Relaxed structures: C2/c NdNbO4(010) on C2/c LaNbO4(010)

1 cell of NdNbO4(010) on 1 of LaNbO4(010), with [001] along [001]; the film is strained by +1.7% and +0.7% in the plane and −1.0% along its normal. The learned potential PET-MAD placed the film on the substrate, for up to three pairs of terminations. DFT then relaxed up to 6 Å on each side of the interface, with the rest of the substrate held and the rest of the film rigid, and the same atoms of each slab alone.

The interface (8 La, 16 Nb, 8 Nd and 64 O atoms), relaxed in r2SCAN+rVV10:
96
Lattice="5.1926 0 0 0.4083 5.5417 0 0 0 57.6" pbc="T T F"
O 2.933 1.091 6.554
O 5.265 4.471 6.555
La 1.5 2.777 7.436
Nb 3.892 0.007 7.664
O 5.141 1.27 8.459
O 3.06 4.278 8.458
O 2.464 1.338 9.269
O 0.544 4.208 9.269
Nb 1.298 0.003 10.028
La 4.1 2.775 10.355
O 0.113 0.822 11.196
O 2.887 4.721 11.198
O 2.679 1.942 12.237
O 0.325 3.599 12.237
La 3.895 0 13.103
Nb 1.502 2.771 13.403
O 0.368 1.461 14.221
O 2.637 4.08 14.221
O 2.964 1.461 14.961
O 5.233 4.08 14.961
Nb 4.099 2.771 15.778
La 1.298 0 16.079
O 5.276 1.942 16.945
O 2.922 3.599 16.945
O 2.718 0.829 17.97
O 5.48 4.713 17.97
La 1.502 2.771 18.836
Nb 3.895 0 19.137
O 5.029 1.31 19.954
O 3.168 4.232 19.954
O 2.433 1.31 20.695
O 0.572 4.232 20.695
Nb 1.298 0 21.512
La 4.099 2.771 21.812
O 0.121 0.829 22.679
O 2.883 4.713 22.679
O 2.679 1.942 23.712
O 0.327 3.599 23.71
La 4.302 5.54 24.579
Nb 1.502 2.77 24.877
O 0.377 1.455 25.693
O 2.631 4.08 25.697
O 2.977 1.461 26.444
O 5.223 4.073 26.441
Nb 4.097 2.769 27.273
La 1.705 5.539 27.554
O 5.291 1.952 28.433
O 2.904 3.586 28.434
O 2.716 0.848 29.422
O 5.477 4.688 29.421
Nd 1.5 2.768 30.288
Nb 4.301 5.538 30.57
O 5.035 1.322 31.368
O 3.158 4.212 31.367
O 2.436 1.314 32.109
O 0.565 4.22 32.109
Nb 1.704 5.538 32.919
Nd 4.097 2.767 33.183
O 0.104 0.838 34.06
O 2.896 4.696 34.061
O 2.694 1.924 35.011
O 0.306 3.61 35.011
Nd 4.301 5.538 35.886
Nb 1.5 2.767 36.153
O 0.357 1.445 36.959
O 2.643 4.089 36.959
O 2.953 1.445 37.699
O 5.239 4.089 37.699
Nb 4.096 2.767 38.505
Nd 1.704 5.538 38.772
O 5.29 1.924 39.647
O 2.902 3.61 39.647
O 2.698 0.839 40.599
O 5.495 4.695 40.599
Nd 1.5 2.767 41.474
Nb 4.301 5.538 41.741
O 5.035 1.318 42.547
O 3.158 4.216 42.547
O 2.439 1.318 43.287
O 0.561 4.216 43.287
Nb 1.704 5.538 44.092
Nd 4.097 2.767 44.359
O 0.102 0.839 45.235
O 2.898 4.695 45.235
O 2.673 1.938 46.28
O 0.323 3.597 46.282
Nd 3.894 0 47.127
Nb 1.5 2.77 47.45
O 0.336 1.434 48.209
O 2.667 4.104 48.209
O 2.855 1.503 49.023
O 5.342 4.038 49.021
Nb 4.094 2.775 49.816
Nd 1.294 0.002 50.043
O 5.06 1.697 50.924
O 3.133 3.856 50.925

The strained slab of C2/c NdNbO4(010) alone (8 Nb, 8 Nd and 32 O atoms), relaxed in r2SCAN+rVV10:
48
Lattice="5.1926 0 0 0.4083 5.5417 0 0 0 35.84" pbc="T T F"
O 2.909 1.081 7.233
O 5.281 4.454 7.234
Nd 1.498 2.767 8.142
Nb 4.298 5.538 8.316
O 5.136 1.29 9.105
O 3.054 4.242 9.104
O 2.465 1.331 9.93
O 0.533 4.199 9.931
Nb 1.703 5.536 10.688
Nd 4.095 2.765 10.972
O 0.1 0.837 11.831
O 2.896 4.692 11.831
O 2.692 1.921 12.807
O 0.304 3.607 12.808
Nd 4.299 5.535 13.682
Nb 1.498 2.764 13.95
O 0.355 1.442 14.755
O 2.641 4.086 14.755
O 2.952 1.442 15.496
O 5.237 4.086 15.496
Nb 4.095 2.764 16.301
Nd 1.703 5.535 16.568
O 5.288 1.921 17.444
O 2.9 3.607 17.443
O 2.696 0.836 18.395
O 5.493 4.692 18.395
Nd 1.498 2.764 19.27
Nb 4.299 5.535 19.538
O 5.034 1.315 20.343
O 3.156 4.213 20.343
O 2.437 1.315 21.084
O 0.559 4.213 21.083
Nb 1.702 5.535 21.889
Nd 4.095 2.764 22.156
O 0.1 0.836 23.031
O 2.896 4.692 23.031
O 2.671 1.935 24.076
O 0.321 3.594 24.078
Nd 4.3 5.539 24.924
Nb 1.498 2.767 25.247
O 0.334 1.431 26.006
O 2.665 4.101 26.006
O 2.853 1.5 26.819
O 5.34 4.035 26.818
Nb 4.092 2.771 27.612
Nd 1.7 5.54 27.84
O 5.058 1.694 28.721
O 3.132 3.853 28.722
